Relaxed point defects in Au3Sc2YO6 (P63/mcm)

Each is one defect in a periodic cell, named by the atoms that it adds and removes. Nearby atoms may have rearranged, and its site needn't be the most stable one. Unless it was free, the lattice is the bulk crystal's, which may come from another functional.

Y in place of one O atom (Au18O35Sc12Y7, charge -3), loosely relaxed in r2SCAN:
72
Lattice="8.6804 5.0116 0 0 10.0233 0 0 0 12.1306" pbc="T T T"
Sc 5.738 6.741 0.148
Y 0.054 10.01 0.219
Sc 5.74 13.25 0.167
Y 2.856 4.996 0.336
O 4.602 8.586 0.349
O 2.297 9.999 0.294
O 4.596 11.403 0.371
O 7.659 10.009 0.67
O 1.885 3.061 0.891
O 1.892 6.945 0.896
O 7.68 6.84 1.039
O 7.691 13.188 1.038
O 4.954 4.97 1.099
Y 3.793 9.98 1.872
Au 2.019 7.01 2.941
Au 6.488 9.947 2.903
Au 1.998 3.045 2.95
Au 5.111 7.609 2.978
Au 1.173 10.055 3.006
Au 5.195 12.321 2.994
Au 4.935 4.966 3.098
Au 7.765 6.891 3.082
Au 7.787 13.209 3.083
O 1.978 3.207 4.997
O 1.984 6.874 4.983
O 7.995 10.048 5.038
O 5.105 5.013 5.112
O 7.706 6.816 5.115
O 7.704 13.284 5.119
O 4.82 8.205 5.295
O 2.194 10.05 5.257
O 4.824 11.888 5.315
Y 2.977 5.037 5.816
Y 5.873 10.047 5.86
Sc 0.101 3.42 5.996
Sc 0.099 6.662 5.987
Y 0.118 10.05 5.984
Sc 5.855 6.735 6.231
Sc 3.027 8.44 6.208
Sc 3.027 11.659 6.221
Sc 5.859 13.358 6.256
O 1.051 1.808 7.045
O 1.058 5.043 7.041
O 1.051 8.268 7.04
O 6.929 8.355 7.049
O 3.913 3.441 7.134
O 3.914 6.634 7.124
O 3.96 10.045 7.141
O 6.94 11.734 7.057
O 6.799 5.041 7.198
Au 0.928 1.722 9.034
Au 6.882 8.177 9.033
Au 0.918 8.307 9.03
Au 6.894 11.875 9.043
Au 3.927 3.47 9.141
Au 1.046 5.02 9.089
Au 3.921 6.551 9.128
Au 6.75 5.017 9.254
Au 3.683 9.99 9.388
O 0.797 1.736 11.031
O 6.861 8.03 11.03
O 0.79 8.25 11.026
O 6.858 11.977 11.04
O 1.015 5.002 11.138
O 3.905 6.479 11.145
O 3.912 3.49 11.157
O 6.661 4.999 11.299
Y 5.88 10.001 11.356
Sc 2.827 1.738 11.47
Sc 2.826 8.243 11.459
Sc 8.647 8.36 12.113
Sc 8.646 11.66 12.121

Y in place of one O atom (Au18O35Sc12Y7, charge +2, atomic moments summing to 0.8 μB), loosely relaxed in r2SCAN:
72
Lattice="8.6804 5.0116 0 0 10.0233 0 0 0 12.1306" pbc="T T T"
Sc 2.88 1.859 0.109
Sc 5.732 6.771 0.113
Sc 2.875 8.326 0.086
Sc 8.627 8.426 0.051
Sc 8.62 11.754 0.114
O 4.786 5.024 0.913
O 7.735 6.682 0.881
O 4.841 11.878 0.945
O 7.651 13.486 0.864
O 1.864 3.456 1
O 1.881 6.715 1.033
O 4.727 8.462 0.989
O 7.651 10.068 1
Au 1.474 10.099 2.025
Au 4.742 4.884 2.943
Au 7.967 6.637 2.92
Au 7.721 13.395 2.893
Au 1.921 3.333 3.028
Au 5.449 7.508 2.955
Au 7.618 9.986 3.039
Au 5.017 12.002 2.966
Au 1.972 6.776 3.065
Y 3.766 9.618 3.653
O 7.722 13.267 4.922
O 4.864 4.921 4.97
O 7.814 6.702 4.953
O 4.756 11.482 4.979
O 1.943 3.198 5.056
O 1.98 6.793 5.097
O 2.199 9.922 5.12
O 7.701 9.974 5.077
O 4.684 8.471 5.255
Sc 5.808 6.678 5.807
Sc 0.02 6.643 5.91
Sc 5.833 13.337 5.928
Sc 0.025 3.307 5.976
Y 0.057 9.977 6.024
Y 2.914 4.971 6.118
Sc 2.896 11.66 6.174
Sc 2.911 8.3 6.435
Y 5.853 9.983 6.506
O 6.654 4.987 6.899
O 4.009 3.193 7.008
O 0.841 4.99 7.013
O 6.872 8.091 7.032
O 6.88 11.877 7.024
O 1.018 1.735 7.062
O 4.029 6.667 7.075
O 0.941 8.198 7.095
O 3.744 10.055 7.293
Au 6.572 5.042 8.938
Au 3.908 3.245 9.037
Au 1.045 1.837 9.093
Au 0.803 5.022 9.059
Au 3.954 6.777 9.098
Au 0.978 8.219 9.122
Au 6.816 8.178 9.071
Au 6.848 11.873 9.057
Au 3.621 10.069 9.302
O 6.464 5.127 10.976
O 1.07 1.902 11.131
O 3.86 3.254 11.068
O 0.715 5.084 11.099
O 3.901 6.899 11.124
O 6.778 8.263 11.108
O 6.822 11.883 11.079
O 1.035 8.244 11.153
O 3.493 10.118 11.326
Y 8.559 5.087 11.57
Y 2.824 5.084 11.843
Y 5.716 10.086 11.878
Sc 5.759 3.436 12.047

Y in place of one O atom (Au18O35Sc12Y7, charge -2, atomic moments summing to 0.8 μB), loosely relaxed in r2SCAN:
72
Lattice="8.6804 5.0116 0 0 10.0233 0 0 0 12.1306" pbc="T T T"
Sc 5.727 6.75 0.145
Y 0.019 10.02 0.162
Sc 5.734 13.263 0.154
Y 2.852 5.002 0.314
O 4.59 8.612 0.383
O 2.258 10.008 0.4
O 4.594 11.413 0.416
O 7.653 10.017 0.665
O 1.878 3.067 0.91
O 1.881 6.945 0.9
O 7.678 6.838 1.033
O 7.699 13.204 1.028
O 4.945 4.979 1.098
Y 3.816 9.992 1.912
Au 2.019 6.994 2.941
Au 6.531 9.933 2.922
Au 2.005 3.058 2.952
Au 5.118 7.611 2.993
Au 5.241 12.328 3.011
Au 4.934 4.975 3.096
Au 7.766 6.88 3.067
Au 1.148 10.056 3.069
Au 7.811 13.212 3.053
O 1.991 3.201 4.984
O 1.994 6.852 4.976
O 7.989 10.038 5.039
O 5.101 5.011 5.105
O 7.718 6.8 5.097
O 7.728 13.282 5.082
O 2.201 10.042 5.176
O 4.833 8.207 5.293
O 4.83 11.861 5.292
Y 2.983 5.028 5.852
Y 5.88 10.037 5.907
Sc 0.103 3.41 5.992
Sc 0.106 6.652 5.98
Y 0.117 10.042 6.018
Sc 5.861 6.726 6.226
Sc 3.033 8.423 6.19
Sc 3.032 11.659 6.201
Sc 5.864 13.352 6.229
O 1.068 1.798 7.034
O 1.053 5.032 7.037
O 1.068 8.262 7.028
O 6.951 11.748 7.049
O 3.93 3.411 7.126
O 3.922 6.64 7.123
O 6.944 8.331 7.052
O 3.92 10.036 7.14
O 6.798 5.024 7.183
Au 0.942 1.73 9.027
Au 6.884 8.168 9.037
Au 0.93 8.306 9.021
Au 6.896 11.887 9.039
Au 3.926 3.451 9.137
Au 1.043 5.014 9.085
Au 3.918 6.566 9.13
Au 6.738 5.015 9.239
Au 3.641 10.014 9.413
O 0.804 1.746 11.027
O 6.844 8.04 11.035
O 0.793 8.264 11.019
O 6.847 11.986 11.037
O 1.009 5.003 11.134
O 3.898 6.508 11.149
O 3.902 3.48 11.157
O 6.636 5.006 11.285
Y 5.869 10.012 11.358
Sc 2.819 1.741 11.511
Sc 2.814 8.258 11.498
Sc 8.636 8.371 12.1
Sc 8.644 11.659 12.101

Y in place of one Au atom (Au17O36Sc12Y7, charge +2), relaxed in r2SCAN:
72
Lattice="8.6804 5.0116 0 0 10.0233 0 0 0 12.1306" pbc="T T T"
Sc 2.915 8.353 0.016
Sc 2.916 11.691 0.016
Sc 0.01 3.341 0.083
Sc 0.009 6.682 0.086
Sc 5.787 6.679 0.098
Sc 5.788 13.363 0.092
O 1.935 3.28 1.016
O 4.847 5.007 1.013
O 1.932 6.742 1.015
O 7.738 6.655 1.007
O 4.805 8.338 1.009
O 1.932 10.026 0.985
O 7.756 10.022 1.009
O 4.806 11.705 1.004
O 7.742 13.388 1.005
Au 1.97 3.224 3.033
Au 4.824 5 3.033
Au 7.695 6.679 3.033
Au 1.942 6.8 3.032
Au 4.797 8.376 3.032
Y 1.415 10.031 3.033
Au 7.739 10.026 3.032
Au 4.793 11.676 3.033
Au 7.712 13.351 3.032
O 1.937 3.279 5.049
O 1.934 6.74 5.049
O 4.849 5.007 5.052
O 7.74 6.654 5.058
O 4.806 8.337 5.056
O 1.934 10.026 5.081
O 7.759 10.021 5.055
O 4.807 11.706 5.061
O 7.744 13.389 5.059
Sc 0.012 3.34 5.982
Sc 0.01 6.682 5.978
Sc 5.788 6.679 5.968
Sc 2.916 8.354 6.047
Sc 5.789 13.363 5.973
Sc 2.917 11.692 6.05
Y 2.904 5.013 6.268
Y 5.816 10.023 6.284
Y 8.67 5.011 6.472
O 1.064 1.845 7.078
O 3.955 3.207 7.066
O 0.808 5.009 7.054
O 6.545 5.008 7.071
O 3.961 6.822 7.064
O 1.061 8.178 7.077
O 6.852 8.187 7.053
O 3.721 10.019 7.074
O 6.855 11.858 7.055
Au 1.068 1.852 9.098
Au 3.932 3.231 9.098
Au 0.838 5.001 9.097
Au 6.552 4.993 9.098
Au 3.959 6.81 9.098
Au 1.048 8.175 9.097
Au 6.831 8.21 9.097
Au 3.751 10.007 9.098
Au 6.847 11.837 9.097
O 1.063 1.845 11.119
O 3.954 3.206 11.13
O 0.808 5.008 11.141
O 6.544 5.008 11.125
O 3.959 6.821 11.132
O 1.06 8.178 11.117
O 6.851 8.185 11.142
O 3.719 10.018 11.122
O 6.853 11.856 11.14
Y 8.669 5.011 11.723
Y 2.903 5.012 11.927
Y 5.814 10.022 11.911

Y in place of one Au atom (Au17O36Sc12Y7, charge +1, atomic moments summing to 0.6 μB), loosely relaxed in r2SCAN:
72
Lattice="8.6804 5.0116 0 0 10.0233 0 0 0 12.1306" pbc="T T T"
Sc 2.908 8.349 0.011
Sc 2.912 11.692 0.026
Sc 0.011 3.339 0.096
Sc 0.006 6.682 0.104
Sc 5.788 6.677 0.102
Sc 5.792 13.357 0.114
O 1.926 10.012 0.927
O 1.931 3.303 0.996
O 4.84 5.01 1.009
O 1.935 6.724 0.998
O 7.734 6.658 0.998
O 4.8 8.338 1.001
O 7.748 10.02 1.004
O 4.808 11.698 0.99
O 7.734 13.381 0.987
Au 1.968 3.229 3.033
Au 4.809 4.999 3.032
Au 7.725 6.653 3.033
Au 1.934 6.794 3.031
Au 4.755 8.395 3.032
Au 7.724 10.039 3.032
Y 1.678 10.09 3.032
Au 4.739 11.651 3.032
Au 7.765 13.402 3.033
O 1.932 3.303 5.07
O 4.843 5.008 5.056
O 1.935 6.723 5.064
O 7.737 6.658 5.068
O 4.801 8.335 5.063
O 1.925 10.013 5.138
O 7.75 10.02 5.06
O 4.809 11.699 5.074
O 7.735 13.38 5.079
Sc 0.012 3.34 5.97
Sc 0.007 6.682 5.963
Sc 5.789 6.677 5.963
Sc 2.912 11.693 6.04
Sc 5.794 13.358 5.953
Sc 2.908 8.348 6.051
Y 2.898 5.011 6.283
Y 5.813 10.021 6.287
Y 8.671 15.029 6.455
O 1.058 1.846 7.08
O 3.956 3.202 7.067
O 0.8 5.009 7.059
O 6.543 5.007 7.071
O 3.963 6.821 7.068
O 1.055 8.168 7.082
O 6.847 8.185 7.055
O 3.725 10.018 7.078
O 6.85 11.852 7.059
Au 1.059 1.857 9.098
Au 3.931 3.233 9.098
Au 0.823 5.007 9.098
Au 6.549 4.999 9.098
Au 3.959 6.812 9.098
Au 1.036 8.172 9.097
Au 6.825 8.224 9.097
Au 3.755 10.011 9.097
Au 6.838 11.839 9.098
O 1.058 1.846 11.116
O 3.956 3.201 11.128
O 0.797 5.007 11.137
O 6.542 5.005 11.126
O 3.962 6.819 11.127
O 1.053 8.167 11.113
O 6.847 8.184 11.14
O 3.724 10.018 11.116
O 6.851 11.856 11.138
Y 8.671 5.006 11.741
Y 2.897 5.008 11.91
Y 5.813 10.022 11.905

Sc in place of one O atom (Au18O35Sc13Y6, charge +1), loosely relaxed in r2SCAN:
72
Lattice="8.6804 5.0116 0 0 10.0233 0 0 0 12.1306" pbc="T T T"
Sc 8.669 11.679 0.009
Y 2.894 5.008 0.315
Y 0.105 10.017 0.273
O 2.407 10.009 0.262
O 1.906 3.072 0.883
O 1.914 6.948 0.884
O 4.662 8.479 0.923
O 7.707 10.017 0.905
O 4.635 11.545 0.925
O 7.621 6.831 1.026
O 7.611 13.207 1.027
O 5.009 5.01 1.052
Sc 3.502 9.999 1.878
Au 1.923 3.087 2.942
Au 1.948 6.937 2.937
Au 7.796 10.026 2.949
Au 4.962 8.092 3
Au 1.127 10.018 3.01
Au 4.912 11.97 3.006
Au 5.004 5.02 3.072
Au 7.639 6.837 3.063
Au 7.615 13.201 3.061
O 1.932 3.206 4.979
O 1.939 6.826 4.97
O 4.851 8.188 5.023
O 7.915 10.028 4.977
O 4.844 11.876 5.031
O 5.051 5.017 5.086
O 7.689 6.783 5.085
O 7.682 13.271 5.085
O 2.125 10.028 5.201
Y 2.946 5.017 5.874
Y 5.836 10.032 5.942
Sc 0.078 3.361 6.027
Sc 0.076 6.675 6.022
Y 0.082 10.028 6.04
Sc 2.968 8.42 6.128
Sc 2.965 11.64 6.134
Sc 5.85 6.684 6.17
Sc 5.851 13.377 6.178
O 1.054 1.794 7.042
O 0.97 5.02 7.036
O 1.055 8.236 7.04
O 6.862 8.334 7.028
O 6.864 11.727 7.035
O 3.935 3.32 7.065
O 6.748 5.021 7.133
O 3.935 6.721 7.058
O 3.934 10.029 7.07
Au 0.927 1.732 9.04
Au 0.913 8.274 9.039
Au 6.819 8.293 9.04
Au 6.829 11.757 9.05
Au 3.944 3.407 9.083
Au 0.977 5.009 9.101
Au 3.943 6.619 9.074
Au 6.779 5.019 9.16
Au 3.941 10.015 9.501
O 0.824 1.741 11.052
O 3.958 3.452 11.122
O 3.96 6.56 11.115
O 6.826 8.189 11.069
O 0.816 8.261 11.05
O 6.827 11.849 11.076
O 0.951 5.009 11.173
O 6.769 5.009 11.203
Sc 2.806 1.794 11.5
Sc 2.802 8.215 11.477
Y 5.837 10.017 11.742
Sc 5.834 3.378 12.077
Sc 5.835 6.642 12.083
Sc 8.672 8.356 12.121

Sc in place of one O atom (Au18O35Sc13Y6, charge +3), loosely relaxed in r2SCAN:
72
Lattice="8.6804 5.0116 0 0 10.0233 0 0 0 12.1306" pbc="T T T"
Sc 2.953 1.805 0.116
Sc 0.017 3.365 0.064
Sc 0.014 6.685 0.082
Sc 2.95 8.247 0.115
O 4.89 5.021 0.887
O 7.737 6.645 0.872
O 7.727 13.428 0.869
O 1.933 3.394 1.019
O 1.935 6.659 1.025
O 4.904 8.249 0.976
O 7.741 10.03 1.007
O 4.911 11.833 0.96
Au 1.558 10.057 2.12
Au 4.869 5.005 2.906
Au 7.734 6.663 2.904
Au 7.733 13.376 2.898
Au 1.92 3.237 3.046
Au 5.048 8.033 2.99
Au 7.696 10.009 3.04
Au 5.027 11.996 2.975
Au 1.931 6.775 3.052
Sc 3.597 10.001 3.916
O 4.899 5.002 4.93
O 7.656 6.755 4.934
O 7.655 13.273 4.929
O 4.649 8.501 5.018
O 4.64 11.506 5.004
O 1.886 3.129 5.078
O 1.894 6.873 5.083
O 7.671 10.011 5.079
O 2.145 10.004 5.204
Sc 5.784 3.352 5.937
Y 2.863 5.001 5.906
Sc 5.775 6.661 5.929
Y 8.669 15.024 5.935
Sc 8.648 8.348 5.964
Sc 8.649 11.679 5.954
Sc 2.812 1.698 6.401
Sc 2.81 8.299 6.419
Y 5.821 10.014 6.461
O 6.627 5.001 6.9
O 3.951 3.304 7.004
O 0.852 5.003 6.977
O 3.952 6.693 7.018
O 6.802 8.138 7.025
O 6.806 11.889 7.023
O 0.889 1.741 7.094
O 0.883 8.261 7.098
O 3.738 10.011 7.288
Au 6.621 5.008 8.93
Au 3.916 3.271 9.043
Au 0.848 5.004 9.035
Au 1.021 1.803 9.124
Au 3.931 6.762 9.056
Au 0.999 8.222 9.131
Au 6.825 8.212 9.059
Au 6.839 11.838 9.061
Au 3.67 10.013 9.324
O 6.578 5.027 10.953
O 3.927 3.2 11.077
O 0.792 5.024 11.085
O 3.932 6.856 11.087
O 6.863 8.249 11.083
O 6.878 11.821 11.082
O 1.14 1.842 11.157
O 1.132 8.204 11.164
O 3.585 10.034 11.371
Y 8.654 5.027 11.626
Y 2.889 5.028 11.862
Y 5.806 10.039 11.919
Sc 5.832 3.377 12.062
Sc 5.832 6.673 12.088

Sc in place of one O atom (Au18O35Sc13Y6, charge +5), relaxed in r2SCAN:
72
Lattice="8.6804 5.0116 0 0 10.0233 0 0 0 12.1306" pbc="T T T"
Sc 5.751 3.408 0.002
Y 8.569 5.024 -0.001
Sc 5.768 6.69 0.08
Sc 8.541 11.69 0.063
Y 2.845 5.089 0.388
O 1.898 7.155 0.845
O 1.867 3.128 0.948
O 7.582 10.024 0.907
O 7.638 6.804 1.027
O 4.847 8.425 1.047
O 4.471 11.474 0.991
O 7.572 13.291 1.036
O 4.959 5.022 1.106
Sc 3.531 9.776 1.687
Au 1.943 7.06 2.905
Au 1.934 3.088 2.981
Au 7.7 6.767 3.041
Au 7.703 10.017 2.958
Au 4.797 11.798 3.047
Au 7.668 13.294 3.043
Au 4.991 5.003 3.111
Au 5.079 8.181 3.112
Au 1.195 10.077 3.121
O 1.973 6.781 4.917
O 1.96 3.225 4.991
O 7.819 10.007 4.981
O 7.733 13.333 5.05
O 4.987 5.003 5.1
O 7.746 6.703 5.054
O 4.893 8.273 5.101
O 2.095 10.019 5.086
O 4.871 11.755 5.061
Sc 0.06 6.661 5.937
Sc 0.067 3.35 5.999
Sc 2.958 8.343 6.025
Y 2.931 5.006 6.073
Sc 5.86 6.661 6.109
Sc 2.956 11.69 6.059
Sc 5.852 13.364 6.091
Y 5.858 10.022 6.244
Y 0.068 10.024 6.263
O 1.097 8.178 7.001
O 1.099 1.82 7.065
O 3.959 3.246 7.081
O 0.89 5.021 7.054
O 6.687 5 7.132
O 3.956 6.767 7.067
O 6.917 8.232 7.061
O 6.917 11.808 7.063
O 3.781 10.012 7.197
Au 0.8 8.231 8.972
Au 0.983 1.784 9.073
Au 3.918 3.383 9.101
Au 0.925 5.033 9.13
Au 6.685 5.01 9.146
Au 3.986 6.596 9.073
Au 6.844 8.219 9.066
Au 6.789 11.818 9.076
Au 3.539 10.021 9.226
O 0.627 8.261 10.984
O 0.871 1.747 11.104
O 3.963 6.524 11.12
O 6.782 8.166 11.086
O 6.706 11.861 11.115
O 3.898 3.516 11.151
O 6.625 5.024 11.189
O 0.924 5.08 11.231
Sc 2.608 7.991 11.171
O 3.29 9.906 11.428
Y 5.744 9.99 11.637
Sc 2.803 1.957 11.652
Sc 8.614 8.405 12.12

Sc in place of one O atom (Au18O35Sc13Y6, charge -1), relaxed in r2SCAN:
72
Lattice="8.6804 5.0116 0 0 10.0233 0 0 0 12.1306" pbc="T T T"
Sc 8.669 8.31 0.032
Sc 8.666 11.653 0.007
Sc 5.728 13.217 0.236
Y 2.883 4.985 0.333
Y 0.103 9.982 0.272
O 2.35 10.08 0.304
O 4.551 11.424 0.293
O 1.914 3.032 0.836
O 1.901 6.903 0.935
O 4.637 8.638 0.924
O 7.66 9.981 0.866
O 7.595 6.784 1.013
O 7.679 13.179 1.048
O 4.987 5.085 1.068
Sc 3.691 10.362 1.772
Au 2 2.976 2.936
Au 7.75 10.017 2.921
Au 7.638 6.81 3.047
Au 1.942 6.905 2.975
Au 4.889 8.211 2.978
Au 1.223 10.001 2.994
Au 5.028 12.393 2.961
Au 4.976 5.167 3.091
Au 7.704 13.21 3.086
O 1.943 3.199 5.004
O 1.925 6.831 5.006
O 4.841 8.194 5.018
O 7.911 10.043 4.965
O 5.055 5.039 5.111
O 7.678 6.791 5.076
O 7.673 13.259 5.119
O 2.148 10.044 5.244
O 4.807 11.846 5.287
Y 2.943 5.017 5.855
Y 5.822 10.048 5.932
Sc 0.083 3.361 5.987
Y 0.083 10.03 5.981
Sc 0.071 6.677 6.054
Sc 2.968 8.422 6.128
Sc 5.849 6.686 6.179
Sc 2.995 11.64 6.21
Sc 5.823 13.347 6.21
O 1.008 1.792 7.042
O 0.966 5.012 7.039
O 6.871 8.339 7.012
O 3.898 3.412 7.124
O 3.934 6.721 7.071
O 1.048 8.256 7.057
O 3.929 9.966 7.115
O 6.9 11.721 7.077
O 6.766 5.037 7.151
Au 0.863 1.706 9.031
Au 6.852 8.234 9.012
Au 3.942 3.51 9.125
Au 0.973 4.995 9.105
Au 3.927 6.646 9.096
Au 0.96 8.28 9.067
Au 6.876 11.799 9.081
Au 6.774 4.96 9.186
Au 3.795 9.744 9.446
O 0.76 1.706 11.03
O 6.875 8.082 11.025
O 3.941 3.534 11.137
O 3.94 6.586 11.143
O 0.876 8.231 11.082
O 6.871 11.864 11.094
O 6.751 4.874 11.227
O 0.94 4.978 11.174
Sc 2.809 1.791 11.347
Y 5.863 9.966 11.508
Sc 2.839 8.252 11.674
Sc 5.867 6.515 11.969

Sc in place of one O atom (Au18O35Sc13Y6, charge -3), loosely relaxed in r2SCAN:
72
Lattice="8.6804 5.0116 0 0 10.0233 0 0 0 12.1306" pbc="T T T"
Sc 5.771 6.743 0.164
Sc 5.772 13.269 0.178
Y 2.876 5 0.348
Y 0.101 10.013 0.27
O 2.363 10.009 0.315
O 4.625 8.629 0.354
O 4.621 11.383 0.363
O 7.666 10.012 0.661
O 1.902 3.065 0.887
O 1.907 6.943 0.892
O 4.977 4.986 1.107
O 7.708 6.838 1.055
O 7.714 13.191 1.055
Sc 3.869 10.009 1.665
Au 2.007 3.031 2.95
Au 2.021 7.009 2.942
Au 6.371 9.975 2.872
Au 5.075 7.643 2.951
Au 1.345 10.028 2.989
Au 5.128 12.328 2.968
Au 4.945 4.991 3.105
Au 7.769 6.822 3.096
Au 7.777 13.254 3.094
O 1.959 3.201 4.997
O 1.964 6.86 4.985
O 7.956 10.04 5.017
O 5.079 5.013 5.12
O 7.69 6.782 5.126
O 7.687 13.301 5.125
O 4.797 8.19 5.293
O 2.145 10.043 5.298
O 4.8 11.889 5.31
Y 2.951 5.029 5.832
Y 5.84 10.04 5.847
Sc 0.073 3.412 5.975
Sc 0.071 6.652 5.968
Y 0.094 10.042 6.045
Sc 5.831 6.728 6.23
Sc 3.003 8.43 6.205
Sc 3.003 11.654 6.218
Sc 5.834 13.352 6.252
O 1.019 5.035 7.037
O 6.907 8.352 7.043
O 1.031 1.828 7.06
O 3.893 3.433 7.146
O 3.892 6.63 7.136
O 1.031 8.233 7.054
O 3.945 10.038 7.138
O 6.917 11.726 7.051
O 6.761 5.032 7.223
Au 0.93 1.724 9.048
Au 6.886 8.164 9.028
Au 0.923 8.303 9.045
Au 6.901 11.887 9.038
Au 1.036 5.015 9.087
Au 3.926 6.554 9.14
Au 3.931 3.471 9.153
Au 6.752 5.016 9.278
Au 3.681 9.987 9.386
O 0.817 1.719 11.048
O 6.882 8.026 11.03
O 0.813 8.275 11.045
O 6.881 11.992 11.039
O 1.036 5.004 11.139
O 3.944 3.493 11.171
O 3.94 6.493 11.161
O 6.695 5.002 11.326
Y 5.916 10.007 11.317
Sc 2.843 1.754 11.469
Sc 2.845 8.241 11.47
Sc 8.666 8.362 12.12
Sc 8.666 11.662 12.126

Sc in place of one O atom (Au18O35Sc13Y6, charge +2, atomic moments summing to 0.8 μB), loosely relaxed in r2SCAN:
72
Lattice="8.6804 5.0116 0 0 10.0233 0 0 0 12.1306" pbc="T T T"
Sc 5.776 6.743 0.03
Sc 8.66 8.412 0.044
Sc 2.917 1.842 0.132
Sc 2.926 8.292 0.093
Sc 8.662 11.733 0.116
O 4.842 5.017 0.881
O 7.732 6.684 0.873
O 4.814 8.376 0.886
O 4.88 11.872 0.944
O 7.681 13.457 0.873
O 1.892 3.439 1.004
O 1.92 6.697 1.031
O 7.693 10.052 1.008
Au 1.618 10.092 2.137
Au 4.813 4.882 2.905
Au 7.86 6.661 2.907
Au 7.715 13.384 2.899
Au 1.905 3.286 3.029
Au 5.282 7.636 2.953
Au 4.963 11.907 2.966
Au 1.978 6.807 3.065
Au 7.638 9.991 3.053
Sc 3.747 9.732 3.919
O 4.895 4.927 4.934
O 7.754 6.74 4.939
O 7.677 13.264 4.93
O 4.667 11.402 4.978
O 1.893 3.156 5.057
O 1.931 6.856 5.101
O 2.193 9.942 5.134
O 7.668 9.993 5.101
O 4.62 8.534 5.273
Sc 5.774 6.705 5.784
Y 2.884 4.986 5.948
Y 0.036 9.996 5.936
Sc 8.668 11.669 5.933
Sc 5.826 3.367 5.98
Sc 8.669 8.335 5.994
Sc 2.85 1.662 6.254
Sc 2.859 8.294 6.487
Y 5.827 10.003 6.547
O 6.655 5.023 6.881
O 3.969 3.245 6.984
O 0.862 5.001 6.991
O 3.985 6.641 7.028
O 6.826 8.101 7.019
O 6.847 11.894 7.035
O 0.956 1.723 7.072
O 0.885 8.249 7.103
O 3.711 10.062 7.322
Au 6.628 5.05 8.92
Au 3.908 3.265 9.026
Au 0.836 5.028 9.044
Au 1.031 1.817 9.107
Au 3.938 6.736 9.055
Au 0.968 8.243 9.133
Au 6.824 8.192 9.053
Au 6.852 11.873 9.067
Au 3.619 10.072 9.333
O 6.55 5.088 10.957
O 1.107 1.877 11.146
O 3.889 3.229 11.062
O 0.752 5.068 11.09
O 3.906 6.86 11.079
O 6.834 8.267 11.078
O 6.864 11.861 11.083
O 1.077 8.231 11.164
O 3.521 10.101 11.357
Y 8.625 5.065 11.652
Y 2.854 5.059 11.849
Y 5.756 10.07 11.896
Sc 5.799 3.416 12.029

Sc in place of one O atom (Au18O35Sc13Y6, charge +4, atomic moments summing to 0.8 μB), loosely relaxed in r2SCAN:
72
Lattice="8.6804 5.0116 0 0 10.0233 0 0 0 12.1306" pbc="T T T"
Sc 5.794 6.674 0.059
Sc 8.568 11.686 0.061
Y 8.611 5.013 0.156
Y 2.865 5.079 0.384
O 1.909 7.106 0.835
O 1.877 3.144 0.947
O 7.6 10.017 0.892
O 7.634 6.821 1.048
O 4.874 8.4 1.021
O 4.527 11.498 0.979
O 4.978 5.012 1.092
O 7.562 13.25 1.05
Sc 3.616 9.802 1.709
Au 1.941 7.014 2.901
Au 1.339 10.074 2.924
Au 1.906 3.13 2.989
Au 7.701 10.017 2.951
Au 4.805 11.833 3.047
Au 4.958 5.004 3.105
Au 7.684 6.77 3.072
Au 5.078 8.15 3.098
Au 7.639 13.285 3.068
O 1.941 6.789 4.923
O 1.923 3.234 5.004
O 7.805 10.011 4.982
O 4.967 5.009 5.101
O 7.717 6.715 5.082
O 4.858 8.266 5.088
O 2.04 10.029 5.098
O 4.836 11.776 5.062
O 7.701 13.334 5.074
Sc 0.036 6.667 5.944
Sc 0.042 3.356 6.015
Sc 2.913 8.367 6.007
Sc 2.911 11.681 6.05
Y 2.908 5.013 6.058
Sc 5.83 6.667 6.117
Sc 5.824 13.373 6.108
Y 0.059 10.027 6.223
Y 5.831 10.028 6.192
O 1.068 8.181 7.018
O 1.067 1.826 7.086
O 3.925 3.254 7.077
O 0.876 5.028 7.058
O 6.666 5.009 7.141
O 3.922 6.774 7.059
O 6.877 8.253 7.056
O 6.883 11.799 7.056
O 3.776 10.017 7.181
Au 0.811 8.263 8.998
Au 0.978 1.757 9.098
Au 3.905 3.381 9.096
Au 0.921 5.035 9.131
Au 3.963 6.604 9.063
Au 6.836 8.23 9.059
Au 6.791 11.81 9.066
Au 6.703 5.014 9.161
Au 3.587 10.023 9.215
O 0.661 8.304 11.02
O 0.886 1.694 11.137
O 3.904 3.493 11.146
O 3.97 6.518 11.109
O 6.812 8.155 11.077
O 6.743 11.856 11.101
O 6.684 5.017 11.21
O 0.93 5.066 11.223
Sc 2.636 8.005 11.195
O 3.372 9.909 11.399
Y 5.778 9.984 11.617
Sc 2.816 1.94 11.682
Sc 5.778 3.405 12.107
Sc 8.635 8.385 12.127
